Relaxed surfaces of CsTa14W2Si16N40 (Amm2)

Miller indices refer to the conventional cell with roughly a = 15.9 Å, b = 11.7 Å, c = 10.2 Å. A slab's termination, or an adsorbate's site, needn't be the most stable one. Unless it was free, the lattice is the bulk crystal's, which may come from another functional.

A (122) slab (3 Cs, 120 N, 48 Si, 42 Ta and 6 W atoms, net moment 3.9 μB), relaxed in r2SCAN with the first 79 atoms held:
219
Lattice="7.769 0 0 1.115 32.6675 0 0 0 27.608" pbc="T T F"
N 6.101 2.611 11.825
N 2.772 18.933 11.831
N 2.76 0.273 11.945
N 7.217 16.601 11.926
Si 4.985 9.275 12.13
Si 1.668 25.581 12.121
N 2.221 13.769 12.23
Ta 3.871 15.243 12.238
N 6.66 30.102 12.232
Si 2.768 1.957 12.338
N 3.327 8.691 12.318
Si 7.214 18.265 12.322
N 7.769 25.025 12.318
Ta 8.343 31.57 12.263
N 4.991 10.936 12.537
Ta 6.642 12.239 12.5
N 1.684 27.264 12.522
W 3.328 28.576 12.517
N 1.101 2.373 12.76
N 5.549 18.702 12.766
N 5.548 0.057 12.85
N 2.204 16.387 12.864
Si 7.766 9.044 13.063
Si 4.432 25.359 13.051
N 6.101 8.448 13.238
N 4.972 13.545 13.156
Ta 6.642 15.007 13.17
N 2.772 24.789 13.249
N 1.675 29.878 13.159
W 3.328 31.33 13.184
Si 5.542 1.726 13.266
Si 2.216 18.06 13.265
N 4.425 27.038 13.449
Ta 6.087 28.335 13.434
N 7.758 10.711 13.456
Ta 1.667 11.994 13.467
N 3.88 2.147 13.698
N 8.312 18.49 13.701
N 4.991 16.148 13.799
N 1.684 32.494 13.789
Si 2.768 8.794 13.994
Si 7.214 25.158 13.991
N 7.766 13.317 14.098
Ta 1.667 14.781 14.142
N 4.429 29.653 14.086
Ta 6.087 31.124 14.11
Si 0.553 1.506 14.202
N 1.101 8.232 14.179
Si 4.985 17.811 14.198
N 5.549 24.566 14.186
N 2.76 10.471 14.415
Ta 4.413 11.771 14.391
N 7.217 26.819 14.401
Ta 1.121 28.112 14.362
N 6.654 1.911 14.631
N 3.327 18.244 14.632
N 7.758 15.928 14.72
Cs 6.654 21.334 14.717
N 4.425 32.271 14.716
Si 5.542 8.575 14.925
Si 2.216 24.91 14.923
N 2.765 13.089 15.041
N 7.208 29.429 15.012
Ta 1.121 30.898 15.037
Si 3.317 1.279 15.13
N 3.88 8.003 15.116
Ta 4.413 14.557 15.066
Si 7.766 17.59 15.133
N 8.312 24.327 15.115
N 5.548 10.25 15.319
Ta 7.228 11.545 15.324
N 2.204 26.58 15.332
Ta 3.871 27.884 15.299
N 1.657 1.695 15.567
N 6.101 18.04 15.561
N 2.76 15.702 15.682
N 7.217 32.03 15.663
Si 0.553 8.343 15.857
Si 4.985 24.704 15.867
N 7.13 1.042 8.051
N 1.776 11.925 8.593
N 6.879 14.487 8.61
Ta 8.185 15.907 8.573
N 6.173 28.233 8.594
Ta 4.809 32.245 8.597
N 7.843 9.522 8.67
Si 1.521 10.264 8.721
Si 3.87 20.155 8.696
N 4.483 25.875 8.671
Si 5.941 26.575 8.738
N 3.52 30.81 8.66
Si 7.03 2.516 8.819
Ta 7.646 29.486 8.837
W 3.264 13.166 8.94
N 6.795 17.284 8.893
N 2.369 0.909 9.04
N 5.646 3.329 9.169
N 2.356 19.706 9.157
Si 4.44 9.895 9.302
Si 1.122 26.243 9.295
N 4.51 11.646 9.393
N 1.196 28.017 9.419
N 6.255 30.893 9.441
Ta 7.788 32.418 9.367
Si 2.239 2.561 9.523
N 1.785 14.509 9.525
N 2.779 9.407 9.571
W 3.292 15.818 9.559
N 7.223 25.759 9.57
Ta 6.076 12.989 9.663
Ta 2.801 29.292 9.736
N 1.744 17.054 9.814
Si 6.583 18.698 9.751
N 0.561 2.951 9.936
N 4.995 0.707 10.013
N 5.074 19.376 10.016
Si 7.213 9.721 10.203
Si 3.881 26.011 10.218
Ta 6.127 15.713 10.32
N 1.171 30.603 10.294
Si 4.983 2.439 10.426
N 4.507 14.241 10.379
Si 1.754 18.774 10.373
Ta 2.814 32.036 10.396
N 5.546 9.169 10.47
N 2.21 25.523 10.467
N 7.206 11.451 10.552
Ta 1.118 12.686 10.592
N 3.891 27.76 10.619
Ta 5.574 29.035 10.596
N 3.324 2.788 10.908
Cs 6.619 5.887 10.894
N 4.444 16.854 10.902
N 7.823 19.068 10.879
N 7.762 0.5 10.957
Si 2.197 9.468 11.237
Si 6.644 25.798 11.236
N 7.225 13.999 11.298
Ta 1.106 15.482 11.335
N 3.901 30.323 11.321
Ta 5.556 31.806 11.324
Si 7.758 2.179 11.428
N 0.53 8.932 11.408
Si 4.418 18.546 11.399
N 4.985 25.272 11.413
Ta 8.344 28.799 11.547
N 2.199 11.181 11.571
Ta 3.895 12.452 11.567
N 6.657 27.522 11.566
N 2.237 29.202 15.942
Si 6.083 1.067 16.04
N 6.676 7.84 16.011
N 5.561 12.869 15.97
Ta 7.273 14.322 16.029
N 3.355 24.157 15.994
Ta 3.87 30.654 16.03
Si 2.75 17.424 16.058
N 0.592 10.057 16.273
W 2.247 11.349 16.262
N 5.024 26.398 16.295
Ta 6.667 27.692 16.259
N 4.443 1.441 16.437
N 1.104 17.777 16.453
N 5.543 15.441 16.582
N 2.156 31.753 16.654
Si 3.389 8.049 16.837
Si 7.847 24.391 16.847
N 0.601 12.641 16.923
N 5.026 28.974 16.87
N 1.684 7.614 16.973
W 2.291 14.09 16.966
Si 5.602 17.165 17.046
N 6.138 23.96 16.964
Ta 6.644 30.48 16.994
Si 1.159 0.85 17.059
Ta 5.074 11.051 17.227
Ta 1.762 27.416 17.23
N 3.307 9.813 17.292
N 7.799 26.131 17.335
N 7.221 1.239 17.37
N 3.906 17.541 17.369
N 0.664 15.187 17.6
N 5.038 31.539 17.668
N 4.474 7.271 17.795
Si 6.043 7.846 17.763
N 3.357 12.356 17.802
Ta 5.016 13.917 17.839
N 1.155 23.606 17.783
Si 2.735 24.115 17.751
N 7.79 28.713 17.865
Si 3.813 0.713 18.021
Si 8.288 17.003 18.018
N 6.121 9.589 18.11
Ta 7.754 10.806 18.116
N 2.83 25.903 18.053
Ta 4.396 27.127 18.13
Ta 1.674 30.278 18.089
N 2.244 1.152 18.246
N 6.681 17.313 18.277
Cs 5.357 4.309 18.425
Si 0.839 7.853 18.469
N 3.454 14.975 18.518
Si 5.301 24.205 18.482
N 7.761 31.351 18.517
Si 6.381 0.341 18.587
N 6.24 12.273 18.58
Si 3.086 16.627 18.582
N 2.93 28.548 18.563
N 7.224 7.048 18.689
Ta 7.715 13.602 18.706
N 3.931 23.4 18.689
Ta 2.607 10.718 18.926
Ta 7.116 27.005 18.921
Ta 4.218 30.081 18.892
N 5.024 1.013 19.16
N 1.241 9.356 19.164
N 1.7 17.175 19.195
N 5.685 25.718 19.179
N 2.76 31.025 19.498
